Relaxed structures: Pnma Na2S5(110) on Ia-3 La2O3(110)

2 cells of Na2S5(110) on 2 of La2O3(110), with [001] along [001]; the film is strained by −1.3% and −1.4% in the plane and +1.3% along its normal. The learned potential PET-MAD placed the film on the substrate, for up to three pairs of terminations. DFT then relaxed up to 6 Å on each side of the interface, with the rest of the substrate held and the rest of the film rigid, and the same atoms of each slab alone.

The interface (80 La, 48 Na, 120 O and 120 S atoms), relaxed in r2SCAN+rVV10:
368
Lattice="6.5441 9.2548 0 -13.0883 9.2548 0 0 0 53.76" pbc="T T F"
O 0.89 4.561 6.505
O -2.382 13.815 6.505
La -8.377 9.527 6.561
La 1.439 9.527 6.561
O -8.988 11.761 6.573
O 0.828 11.761 6.573
O -2.701 6.402 6.705
O -5.974 15.656 6.705
La 1.665 2.4 6.793
La -4.869 6.988 6.766
O -7.165 7.501 6.785
O 2.652 7.501 6.785
La -1.607 11.655 6.793
La -8.14 16.243 6.766
O -0.659 2.122 7.042
La -1.365 4.477 6.952
O -3.931 11.377 7.042
La -4.638 13.732 6.952
O -10.521 9.3 7.116
O -0.705 9.3 7.116
La -8 5.77 8.282
La 1.816 5.771 8.282
O -4.188 8.332 8.448
O 5.628 8.331 8.448
O -5.491 5.663 8.489
O -7.461 10.192 8.535
O 2.355 10.192 8.535
O -8.764 14.918 8.489
La -1.796 7.83 8.572
La -5.069 17.084 8.572
La -8.335 12.527 8.668
La 1.481 12.527 8.668
O 2.262 3.368 8.813
O -2.686 3.611 8.764
O -0.551 5.779 8.765
O -1.01 12.623 8.813
O -5.958 12.866 8.764
O -3.823 15.034 8.765
La -1.785 1.32 8.879
La -5.057 10.575 8.879
O -7.58 6.903 10.428
O 2.236 6.903 10.428
O -10.604 9.168 10.363
O -0.788 9.168 10.363
La -5.093 7.082 10.46
La 4.723 7.082 10.46
O -0.532 2.456 10.586
O -3.804 11.711 10.586
La -1.616 4.638 10.666
O -2.722 6.813 10.716
La -8.191 9.261 10.666
La 1.626 9.261 10.666
La -4.888 13.893 10.666
O -5.994 16.067 10.716
La -11.262 11.44 10.876
La -1.446 11.44 10.876
O -8.776 11.613 10.876
O 1.04 11.613 10.876
O -5.745 9.308 10.959
O 4.071 9.308 10.959
La -11.266 7.966 12.417
La -1.45 7.966 12.417
O -2.721 3.458 12.488
O -5.503 5.945 12.503
O -5.993 12.713 12.488
O -8.775 15.2 12.503
La -1.45 1.42 12.646
O -0.551 5.642 12.578
La -7.994 6.048 12.646
La 1.822 6.048 12.646
La -4.722 10.675 12.646
O -3.823 14.896 12.578
O 2.231 3.675 12.714
O -1.041 12.929 12.714
O -8.921 8.362 12.789
O 0.895 8.362 12.789
O -12.193 10.156 12.803
O -2.377 10.156 12.803
La -5.095 3.602 12.874
La -8.367 12.857 12.874
O -5.649 9.246 14.349
O 4.167 9.246 14.349
La -1.823 4.759 14.421
O -2.488 7.166 14.439
La -5.095 14.014 14.421
O -5.76 16.421 14.439
La 1.636 2.314 14.649
La -4.908 6.941 14.649
La 4.908 6.941 14.649
O -9.032 11.274 14.56
O 0.784 11.274 14.56
La -1.636 11.569 14.649
O -0.784 2.609 14.739
O -4.056 11.863 14.739
O -4.167 4.636 14.95
O -7.328 6.716 14.86
O 2.488 6.716 14.86
La -7.994 9.123 14.878
La 1.822 9.123 14.878
O -7.439 13.891 14.95
La -1.45 1.025 16.425
La -4.722 10.28 16.425
O 2.377 3.726 16.496
O -0.895 5.52 16.51
O -0.895 12.981 16.496
O -4.167 14.775 16.51
O -12.047 10.208 16.585
O -2.231 10.208 16.585
La -1.822 7.834 16.653
O -9.265 8.241 16.721
O 0.551 8.241 16.721
La -8.367 12.462 16.653
La 1.45 12.462 16.653
La -5.095 17.089 16.653
O -4.313 7.937 16.796
O 5.503 7.937 16.796
O -7.095 10.424 16.811
O 2.721 10.424 16.811
La -8.367 5.916 16.881
La 1.45 5.916 16.881
O -1.041 2.271 18.446
La 1.45 2.446 18.428
O -4.056 4.558 18.357
O -4.313 11.525 18.446
La -1.822 11.7 18.428
O -7.328 13.812 18.357
O -7.095 7.071 18.567
O 2.721 7.071 18.567
La -1.636 4.627 18.657
La -8.18 9.255 18.657
La 1.636 9.255 18.657
O -9.265 11.438 18.746
O 0.551 11.438 18.746
La -4.908 13.882 18.657
La -4.722 6.809 18.885
O -2.231 6.984 18.867
La -7.994 16.064 18.885
O -5.503 16.239 18.867
O 0.784 4.697 18.957
O -2.488 13.952 18.957
La -4.732 3.347 20.473
O -9.285 8.12 20.512
O 0.547 8.059 20.508
O -2.201 10.537 20.506
O -12.065 10.579 20.547
La -7.999 12.603 20.455
La -7.992 6.072 20.594
O -7.078 10.26 20.616
O 2.724 10.254 20.595
La -4.718 10.673 20.616
La -1.471 1.434 20.7
O -5.687 5.535 20.712
La 1.816 6.012 20.686
O -4.27 8.319 20.662
O 5.507 8.318 20.715
O -5.634 13.012 20.785
O -8.936 14.78 20.802
O -2.385 3.758 20.87
La -1.805 8.213 20.87
La -5.127 17.505 20.88
O -2.305 13.879 22.32
O -9.064 11.722 22.439
O 0.834 4.622 22.486
La 1.468 9.315 22.46
La -8.368 9.384 22.471
O 0.781 11.656 22.46
O -2.48 6.684 22.642
La -4.913 6.963 22.592
O -5.74 15.938 22.626
La 1.584 2.286 22.742
La 4.854 6.963 22.744
O -7.309 7.261 22.707
La -1.608 11.537 22.664
O 2.424 7.17 22.777
O -4.022 11.39 22.806
La -4.71 13.816 22.853
O -0.854 2.071 22.996
La -1.541 4.449 23.071
O -10.715 9.208 23.068
O -0.94 9.203 23.098
O -5.38 5.109 23.824
La -7.896 5.588 24.212
O -8.927 14.636 24.247
O -4.305 8.47 24.388
O 5.796 8.47 24.37
O 2.565 10.117 24.399
O -6.084 12.776 24.353
La 1.795 5.561 24.462
La -1.989 7.799 24.595
O -7.263 10.034 24.577
La -5.14 10.699 24.646
La -8.425 12.486 24.613
La -5.105 17.045 24.603
O 2.246 3.307 24.708
La 1.434 12.279 24.658
O -1.109 12.636 24.705
O -3.643 15.112 24.827
O -2.706 3.419 24.886
O -0.639 5.941 24.914
La 4.699 10.452 24.962
Na -6.154 8.228 25.903
Na -2.965 13.256 26.234
S -2.366 10.452 26.291
S -5.618 5.564 26.393
Na -1.782 4.672 26.547
S 0.777 2.77 26.849
S -10.837 10.492 27.038
S -3.934 6.394 27.223
S 4.23 7.371 27.209
S -0.634 10.816 27.301
S -7.477 15.123 27.426
S -11.93 8.813 27.509
S -8.25 7.156 27.646
S -3.959 9.953 27.605
S -8.616 13.41 27.557
S -7.23 5.366 27.789
S -5.053 11.713 27.778
Na -4.454 15.705 28.451
S -0.271 2.89 28.643
Na 0.747 8.858 28.575
Na -7.967 11.021 28.565
S -1.878 1.571 28.697
S -7.206 8.475 28.855
S -3.979 13.049 28.925
S 1.596 6.355 29.081
S 3.295 7.567 29.067
S -1.86 8.064 29.561
S 1.538 12.753 29.597
Na -4.743 7.248 29.667
Na -1.445 11.946 29.66
Na -12.884 9.412 30.05
Na -9.44 14.04 30.165
S -2.132 6.215 30.399
S 1.12 10.9 30.429
S -10.646 7.647 30.931
S -5.574 4.884 31.002
S -2.326 9.532 30.95
S -4.39 9.818 30.983
S -7.33 12.229 30.978
S -1.106 14.453 31.006
Na 3.589 10.323 31.46
Na 0.291 5.668 31.573
Na -7.896 7.996 31.625
Na -4.611 12.614 31.677
S -5.202 8.463 32.316
S -8.105 10.857 32.311
S -1.929 13.091 32.316
S -4.831 15.513 32.273
S -10.153 11.155 32.386
S -6.881 15.783 32.386
S -0.568 0.575 32.926
S -2.958 3.706 32.87
S 2.704 5.202 32.926
S 0.314 8.334 32.87
Na -3.123 6.661 32.97
Na 0.149 11.288 32.97
S -1.276 4.526 33.729
Na -11.001 8.755 33.701
S 1.997 9.153 33.729
Na -7.729 13.382 33.701
S -10.557 12.614 33.813
S -7.285 17.241 33.813
S -4.44 3.649 34.306
S -8.638 7.403 34.339
S -1.168 8.276 34.306
S -5.366 12.03 34.339
S -5.401 5.503 34.377
S -2.128 10.13 34.377
Na 0.039 2.404 35.029
Na 3.311 7.031 35.029
Na -4.864 9.348 35.03
Na -1.592 13.975 35.03
S -4.361 6.661 35.722
S -7.6 8.573 35.674
S -1.088 11.288 35.722
S -4.328 13.2 35.674
S -8.561 10.423 35.76
S -5.289 15.051 35.76
S 0.812 6.077 36.237
S 4.084 10.704 36.237
S -11.724 9.556 36.335
S -8.452 14.184 36.335
Na -2.003 5.307 36.362
Na 1.269 9.935 36.362
S 0.66 4.234 37.126
Na -9.869 7.397 37.093
S 3.932 8.861 37.126
Na -6.597 12.024 37.093
S -10.037 10.349 37.202
S -6.765 14.977 37.202
S -2.836 2.902 37.672
S -7.788 5.59 37.74
S 0.436 7.53 37.672
S -4.516 10.218 37.74
S -1.609 7.857 37.794
S 1.663 12.485 37.794
Na -5.078 6.027 38.423
Na -1.806 10.655 38.423
Na -9.989 12.97 38.423
Na -6.717 17.598 38.423
S -2.361 6.455 39.102
S -5.271 8.828 39.063
S 0.911 11.082 39.102
S -1.999 13.455 39.063
S -7.313 9.147 39.172
S -4.04 13.774 39.172
S -0.117 1.698 39.656
S 3.155 6.325 39.656
S -10.816 7.821 39.712
S -7.544 12.449 39.712
Na -0.283 4.652 39.756
Na 2.989 9.28 39.756
S 1.565 2.517 40.515
Na -8.161 6.746 40.487
S 4.837 7.144 40.515
Na -4.889 11.373 40.487
S -7.717 10.606 40.599
S -4.444 15.233 40.599
S -1.6 1.64 41.093
S -5.798 5.394 41.125
S 1.672 6.268 41.093
S -2.526 10.022 41.125
S -2.56 3.494 41.163
S 0.712 8.122 41.163
Na -2.016 7.358 41.811
Na -10.245 9.682 41.792
Na 1.256 11.985 41.811
Na -6.973 14.309 41.792
S -1.459 4.688 42.426
S -4.756 6.598 42.437
S 1.813 9.315 42.426
S -1.484 11.226 42.437
S -5.715 8.443 42.523
S -2.443 13.071 42.523
S -8.886 7.601 43.073
S -5.614 12.228 43.073
S -9.44 13.375 43.107
S -6.168 18.002 43.107
Na 0.858 3.286 43.269
Na 4.13 7.913 43.269
Na -7.066 5.458 43.852
Na -3.794 10.085 43.852
S -9.638 11.49 43.888
S -6.366 16.118 43.888
S -7.209 8.383 43.969
S -3.937 13.01 43.969
S -0.059 0.899 44.575
S 3.213 5.527 44.575
S 1.148 5.89 44.588
S -1.8 8.205 44.632
S 4.42 10.517 44.588
S 1.472 12.832 44.632
Na -2.298 4.092 44.967
Na 0.974 8.719 44.967
Na -7.23 11.129 45.033
Na -3.958 15.756 45.033
S 0.249 4.646 45.911
S 3.521 9.274 45.911
S -2.6 6.861 45.986
S -4.686 7.166 45.978
S 0.672 11.488 45.986
S -1.414 11.793 45.978
S -8.239 5.856 46.481
S -4.967 10.483 46.481
Na -5.803 4.835 47.053
Na -2.531 9.462 47.053
S -5.242 8.637 47.346
S -1.97 13.264 47.346

The strained slab of Pnma Na2S5(110) alone (48 Na and 120 S atoms), relaxed in r2SCAN+rVV10:
168
Lattice="6.5441 9.2548 0 -13.0883 9.2548 0 0 0 34.56" pbc="T T F"
S -5.697 5.534 6.636
S -2.426 10.161 6.636
Na -5.808 8.37 6.908
Na -2.536 12.996 6.908
S -4.037 6.383 7.518
S -0.766 11.01 7.52
S -7.245 5.521 8.012
S -8.241 7.37 8.016
S -3.973 10.149 8.014
S -4.97 11.998 8.016
S -11.243 9.323 8.085
S -7.973 13.95 8.086
Na -2.642 4.441 8.955
Na 0.631 9.069 8.956
Na -7.713 11.382 9.044
Na -4.441 16.009 9.043
S -3.95 13.217 9.35
S 1.682 3.151 9.447
S 4.954 7.778 9.445
S -7.221 8.591 9.35
S -10.408 10.57 9.468
S -7.136 15.197 9.467
S -1.993 8.174 10.03
S 1.278 12.802 10.029
S -1.525 2.278 10.102
S 1.747 6.906 10.103
Na -4.788 7.33 10.141
Na -1.517 11.957 10.143
Na -12.742 9.428 10.735
Na -9.469 14.055 10.736
S 0.196 3.079 10.901
S -2.162 6.328 10.932
S 3.469 7.706 10.901
S 1.11 10.956 10.932
S -5.68 4.979 11.467
S -2.408 9.605 11.468
S -4.466 9.891 11.543
S -1.194 14.519 11.543
S -10.64 7.681 11.599
S -7.367 12.308 11.6
Na 0.264 5.706 12.192
Na -7.946 8.093 12.197
Na 3.536 10.334 12.192
Na -4.674 12.72 12.197
S -5.249 8.522 12.876
S -8.155 10.894 12.889
S -10.2 11.214 12.946
S -1.977 13.149 12.876
S -4.883 15.522 12.889
S -6.928 15.841 12.946
S -3.005 3.765 13.43
S 0.267 8.392 13.43
S -0.616 0.633 13.486
S 2.656 5.261 13.486
Na -3.171 6.719 13.53
Na 0.101 11.347 13.53
S -1.323 4.584 14.289
Na -11.049 8.813 14.261
S 1.949 9.211 14.289
Na -7.777 13.44 14.261
S -10.604 12.672 14.373
S -7.332 17.3 14.373
S -4.488 3.707 14.867
S -5.448 5.561 14.937
S -8.686 7.461 14.899
S -1.216 8.335 14.867
S -2.176 10.189 14.937
S -5.414 12.089 14.899
Na -0.009 2.462 15.589
Na 3.263 7.09 15.589
Na -4.912 9.406 15.59
Na -1.64 14.034 15.59
S -7.647 8.631 16.235
S -4.375 13.258 16.235
S -4.408 6.719 16.282
S -8.609 10.482 16.32
S -1.136 11.347 16.282
S -5.337 15.109 16.32
S 0.765 6.136 16.798
S 4.037 10.763 16.798
Na -2.051 5.366 16.922
S -11.771 9.615 16.895
Na 1.221 9.993 16.922
S -8.499 14.242 16.895
S 0.613 4.292 17.686
Na -9.916 7.456 17.653
S 3.885 8.919 17.686
Na -6.644 12.083 17.653
S -10.084 10.408 17.762
S -6.812 15.035 17.762
S -2.883 2.961 18.232
S 0.389 7.588 18.232
S -7.835 5.649 18.301
S -4.563 10.276 18.301
S -1.656 7.916 18.354
S 1.616 12.543 18.354
Na -5.125 6.086 18.983
Na -1.854 10.713 18.983
Na -10.036 13.029 18.984
Na -6.764 17.656 18.984
S -5.318 8.886 19.623
S -2.046 13.513 19.623
S -2.409 6.514 19.662
S -7.36 9.205 19.732
S 0.863 11.141 19.662
S -4.088 13.833 19.732
S -0.165 1.756 20.216
S 3.107 6.384 20.216
Na -0.331 4.711 20.316
S -10.863 7.88 20.272
Na 2.941 9.338 20.316
S -7.591 12.507 20.272
Na -8.208 6.805 21.047
Na -4.936 11.432 21.047
S 1.518 2.576 21.075
S 4.789 7.203 21.075
S -7.764 10.664 21.159
S -4.492 15.291 21.159
S -1.647 1.699 21.653
S -2.607 3.553 21.723
S -5.845 5.453 21.685
S 1.625 6.326 21.653
S 0.665 8.18 21.723
S -2.573 10.08 21.685
Na -2.064 7.416 22.371
Na -10.292 9.74 22.352
Na 1.208 12.044 22.371
Na -7.02 14.367 22.352
S -1.507 4.746 22.986
S -4.803 6.657 22.997
S 1.765 9.374 22.986
S -1.531 11.284 22.997
S -5.762 8.502 23.084
S -2.49 13.129 23.084
S -8.934 7.659 23.633
S -5.662 12.287 23.633
S -9.487 13.433 23.667
S -6.215 18.061 23.667
Na 0.811 3.344 23.829
Na 4.083 7.971 23.829
Na -7.114 5.516 24.412
Na -3.842 10.144 24.412
S -9.685 11.549 24.448
S -6.413 16.176 24.448
S -7.256 8.441 24.529
S -3.984 13.069 24.529
S -0.106 0.958 25.135
S 3.166 5.585 25.135
S 1.101 5.949 25.148
S 4.373 10.576 25.148
S -5.119 3.636 25.192
S -1.847 8.263 25.192
Na -2.346 4.151 25.527
Na 0.926 8.778 25.527
Na -7.277 11.187 25.593
Na -4.005 15.814 25.593
S 0.202 4.705 26.472
S -2.648 6.919 26.547
S -4.733 7.224 26.538
S 3.474 9.332 26.472
S 0.624 11.547 26.547
S -1.461 11.852 26.538
S -8.286 5.914 27.041
S -5.014 10.542 27.041
Na -5.85 4.893 27.613
Na -2.578 9.521 27.613
S -5.289 8.695 27.906
S -2.017 13.323 27.906

The interface (80 La, 48 Na, 120 O and 120 S atoms), relaxed in r2SCAN+rVV10:
368
Lattice="6.5441 9.2548 0 -13.0883 9.2548 0 0 0 56" pbc="T T F"
La 1.867 5.608 7.375
O -7.515 10.188 7.426
O 2.301 10.188 7.426
La -1.405 14.863 7.375
O -3.95 8.563 7.472
O 5.866 8.563 7.472
O -5.606 5.542 7.558
La -1.835 7.83 7.583
La -8.379 12.456 7.615
La 1.437 12.456 7.615
O -8.879 14.797 7.558
La -5.107 17.085 7.583
O -0.43 5.976 7.666
O -3.702 15.231 7.666
O 2.182 3.456 7.779
La -5.23 10.528 7.778
La 4.586 10.528 7.778
O -1.09 12.711 7.779
O -2.876 3.511 7.873
O -6.148 12.766 7.873
O -10.645 9.176 9.091
O -0.828 9.176 9.091
La -5.065 7.072 9.173
La 4.751 7.072 9.173
O -7.581 6.875 9.256
O 2.235 6.875 9.256
O -0.577 2.401 9.401
La -1.573 4.601 9.396
La -8.212 9.248 9.447
La 1.604 9.248 9.447
O -3.849 11.656 9.401
La -4.845 13.856 9.396
O -2.661 6.83 9.496
O -5.933 16.084 9.496
O -5.814 9.372 9.743
O 4.002 9.372 9.743
La -11.321 11.447 9.709
La -1.505 11.446 9.709
O -8.82 11.604 9.728
O 0.996 11.604 9.728
O -2.71 3.474 11.319
O -5.479 5.976 11.309
La -1.453 7.955 11.287
O -5.982 12.729 11.319
O -8.751 15.23 11.309
La -4.725 17.21 11.287
O -0.543 5.659 11.43
O -3.815 14.914 11.43
La -1.475 1.429 11.485
La -7.994 6.041 11.486
La 1.822 6.041 11.486
La -4.747 10.683 11.485
O 2.224 3.686 11.558
O -8.95 8.359 11.621
O 0.866 8.359 11.621
O -12.203 10.138 11.636
O -2.386 10.138 11.636
O -1.048 12.94 11.558
La -5.077 3.617 11.694
La -8.349 12.872 11.694
La -1.823 4.759 13.238
O -5.649 9.246 13.166
O 4.167 9.246 13.166
La -5.095 14.014 13.238
O -2.488 7.166 13.255
O -5.76 16.421 13.255
O -9.032 11.274 13.377
O 0.784 11.274 13.377
La 1.636 2.314 13.466
La -4.908 6.941 13.466
La 4.908 6.941 13.466
La -1.636 11.569 13.466
O -0.784 2.609 13.556
O -4.056 11.863 13.556
O -7.328 6.716 13.677
O 2.488 6.716 13.677
La -7.994 9.123 13.694
La 1.822 9.123 13.694
O -4.167 4.636 13.766
O -7.439 13.891 13.766
La -1.45 1.025 15.241
La -4.722 10.28 15.241
O 2.377 3.726 15.312
O -0.895 5.52 15.327
O -0.895 12.981 15.312
O -4.167 14.775 15.327
O -12.047 10.208 15.402
O -2.231 10.208 15.402
La -1.822 7.834 15.47
O -9.265 8.241 15.538
O 0.551 8.241 15.538
La -8.367 12.462 15.47
La 1.45 12.462 15.47
La -5.095 17.089 15.47
O -4.313 7.937 15.613
O 5.503 7.937 15.613
O -7.095 10.424 15.627
O 2.721 10.424 15.627
La -8.367 5.916 15.698
La 1.45 5.916 15.698
La 1.45 2.446 17.245
O -4.056 4.558 17.173
La -1.822 11.7 17.245
O -7.328 13.812 17.173
O -1.041 2.271 17.263
O -4.313 11.525 17.263
O -7.095 7.071 17.384
O 2.721 7.071 17.384
La -1.636 4.627 17.474
La -8.18 9.255 17.474
La 1.636 9.255 17.474
La -4.908 13.882 17.474
O -9.265 11.438 17.563
O 0.551 11.438 17.563
La -4.722 6.809 17.702
O -2.231 6.984 17.684
La -7.994 16.064 17.702
O -5.503 16.239 17.684
O 0.784 4.697 17.774
O -2.488 13.952 17.774
La -4.722 3.339 19.249
La -7.994 12.594 19.249
O -9.265 8.085 19.32
O 0.551 8.085 19.32
O -12.047 10.572 19.334
O -2.231 10.572 19.334
O -7.095 10.269 19.409
O 2.721 10.269 19.409
La -1.45 1.42 19.477
La -7.994 6.048 19.477
La 1.822 6.048 19.477
O -4.314 8.302 19.545
O 5.503 8.302 19.545
La -4.722 10.675 19.477
O -2.377 3.735 19.62
O -5.649 5.528 19.635
O -5.649 12.99 19.62
O -8.921 14.783 19.635
La -11.639 8.23 19.706
La -1.822 8.23 19.706
O 0.858 4.619 21.184
La -8.392 9.388 21.226
O -2.345 13.875 21.189
La 1.458 9.4 21.287
O -9.054 11.791 21.252
O 0.796 11.807 21.288
O -2.49 6.635 21.417
O -5.77 15.891 21.393
La 1.612 2.295 21.492
La -4.9 6.939 21.482
La 4.892 6.959 21.47
La -1.607 11.549 21.488
O -7.335 7.245 21.59
O 2.482 7.247 21.55
La -4.681 13.762 21.633
O -0.808 2.082 21.714
La -1.453 4.48 21.722
O -10.736 9.243 21.733
O -4.028 11.344 21.678
O -0.895 9.251 21.762
La -7.962 5.669 23.294
La 1.822 5.694 23.277
O -7.378 10.166 23.275
O -5.526 5.626 23.428
O -4.182 8.328 23.376
O 5.594 8.351 23.369
O 2.37 10.2 23.403
La -8.351 12.506 23.449
O -8.805 14.854 23.376
La 1.469 12.488 23.544
O -5.94 12.857 23.489
La -5.149 17.08 23.522
O 2.274 3.306 23.627
La -1.809 7.832 23.57
O -3.807 15.049 23.63
O -2.686 3.653 23.691
O -0.567 5.764 23.707
La -5.019 10.541 23.735
O -1.051 12.563 23.671
La -1.772 1.325 23.88
O -10.598 9.407 24.844
O -0.779 9.397 24.999
O 2.236 7.06 25.102
La -5.077 7.133 25.243
La 4.658 7.149 25.201
O -0.335 2.671 25.287
La -8.169 9.28 25.252
La -4.92 13.887 25.254
La -1.602 4.663 25.441
O -2.836 6.612 25.422
O -7.58 6.908 25.35
O -3.753 11.762 25.428
O -6.161 15.776 25.353
La 1.694 9.313 25.515
La -11.149 11.419 25.571
O -8.815 11.583 25.55
O -5.787 9.324 25.676
O 4.005 9.287 25.683
La -1.326 11.42 25.662
O 0.973 11.704 25.664
Na -4.868 10.799 27.145
Na -8.076 6.642 27.502
S -8.003 10.261 28.052
S -4.753 14.847 28.063
S -2.912 5.651 28.217
S -6.243 13.42 28.196
S -9.621 8.986 28.3
S 0.636 10.462 28.348
S -5.602 7.842 28.72
S -2.162 12.585 28.768
Na -2.61 8.249 29.312
S -6.458 9.662 29.291
S -3.16 14.324 29.305
Na 0.819 13.054 29.388
Na -7.521 15.408 29.73
S -3.103 11.067 29.803
S -2.132 2.837 30.031
S -3.125 4.694 30.049
S -6.433 6.465 30.029
S 1.058 7.499 30.021
S 0.017 9.311 29.965
Na -10.837 10.82 29.972
S 1.037 3.87 30.654
S 4.282 8.359 30.738
Na -5.425 12.452 30.801
Na -8.745 7.921 30.906
S -8.277 11.805 30.942
S -5.016 16.384 30.947
S -0.627 2.944 31.443
S 2.533 7.59 31.494
Na 2.451 10.449 31.474
Na -0.81 5.836 31.577
S -8.125 13.675 31.784
S -11.467 8.973 31.85
S -2.911 7.598 32.158
S 0.371 12.208 32.16
S -7.963 10.351 32.401
S -4.685 14.91 32.383
S -5.927 9.986 32.46
S -2.641 14.602 32.46
Na -2.359 11.732 32.822
Na 2.497 4.989 32.921
Na -5.634 7.12 32.865
Na 5.726 9.59 32.941
S -5.469 4.328 33.538
S -2.198 8.965 33.541
S -3.41 4.111 33.723
S -8.362 6.803 33.653
S -0.138 8.738 33.723
S -5.09 11.43 33.653
S -10.605 11.56 34.207
S -7.333 16.187 34.207
S 0.093 5.436 34.263
Na -10.44 8.605 34.306
S 3.365 10.064 34.263
Na -7.168 13.233 34.306
Na -2.562 6.512 35.038
Na 0.71 11.139 35.038
S 0.8 1.486 35.066
S -3.006 2.652 35.15
S 4.072 6.113 35.066
S 0.266 7.28 35.15
S -9.123 11.617 35.643
S -5.851 16.245 35.643
S -4.925 7.863 35.675
S -8.163 9.763 35.714
S -1.653 12.491 35.675
S -4.891 14.391 35.714
Na -0.514 3.608 36.365
Na 2.758 8.235 36.365
Na -5.427 10.546 36.366
Na -2.155 15.173 36.366
S -5.963 6.694 37.011
S -2.691 11.321 37.011
S -5.002 4.843 37.096
S -9.203 8.605 37.059
S -1.73 9.47 37.096
S -5.931 13.233 37.059
S 1.985 4.562 37.574
S 5.257 9.189 37.574
S -1.839 5.71 37.672
Na -11.56 9.959 37.699
S 1.433 10.338 37.672
Na -8.288 14.586 37.699
Na -3.694 7.869 38.429
Na -0.422 12.496 38.429
S -1.135 1.778 38.462
S -3.526 4.917 38.539
S 2.137 6.405 38.462
S -0.254 9.544 38.539
S -10.727 12.364 39.009
S -7.455 16.991 39.009
S -5.775 9.676 39.077
S -8.683 12.036 39.131
S -2.503 14.303 39.077
S -5.411 16.664 39.131
Na -0.302 6.923 39.76
Na -8.485 9.239 39.76
Na 2.97 11.55 39.76
Na -5.213 13.866 39.76
S -8.292 6.439 40.4
S -11.202 8.811 40.439
S -5.02 11.066 40.4
S -7.93 13.438 40.439
S -6.251 6.119 40.509
S -2.979 10.747 40.509
S -0.358 4.314 40.992
S -2.747 7.445 41.048
S 2.914 8.941 40.992
S 0.525 12.072 41.048
Na -0.192 1.359 41.092
Na 3.08 5.987 41.092
Na -5.402 8.52 41.824
Na -2.13 13.148 41.824
S -2.04 3.494 41.852
S -5.847 4.661 41.936
S 1.232 8.122 41.852
S -2.575 9.288 41.936
S 1.125 4.371 42.429
S 4.397 8.998 42.429
S -7.765 9.872 42.462
S -11.003 11.772 42.5
S -4.493 14.499 42.462
S -7.731 16.399 42.5
Na -3.318 5.585 43.128
Na -0.046 10.212 43.128
Na -8.275 12.536 43.147
Na -5.003 17.163 43.147
S -8.807 8.668 43.774
S -12.104 10.578 43.762
S -5.535 13.295 43.774
S -8.832 15.206 43.762
S -7.849 6.823 43.86
S -4.576 11.45 43.86
S -0.851 6.519 44.444
S -4.677 7.665 44.41
S 2.421 11.146 44.444
S -1.405 12.293 44.41
Na -1.333 2.726 44.605
Na 1.939 7.353 44.605
S -3.925 3.776 45.224
S -0.653 8.403 45.224
Na -6.497 9.809 45.188
Na -3.225 14.436 45.188
S -6.354 6.883 45.305
S -3.082 11.511 45.305
S 1.649 4.749 45.925
S -0.416 5.112 45.912
S 4.921 9.376 45.925
S 2.856 9.739 45.912
S -8.491 11.689 45.968
S -5.219 16.316 45.968
Na -11.265 11.174 46.304
Na -7.993 15.802 46.304
Na -3.061 8.765 46.37
Na 0.211 13.392 46.37
S -0.724 1.365 47.248
S 2.548 5.992 47.248
S -8.877 8.1 47.315
S -10.963 8.405 47.323
S -5.605 12.728 47.315
S -7.691 13.033 47.323
S -5.325 9.41 47.818
S -2.053 14.038 47.818
Na -7.761 10.432 48.389
Na -4.489 15.059 48.389
S -8.321 6.629 48.682
S -5.049 11.257 48.682
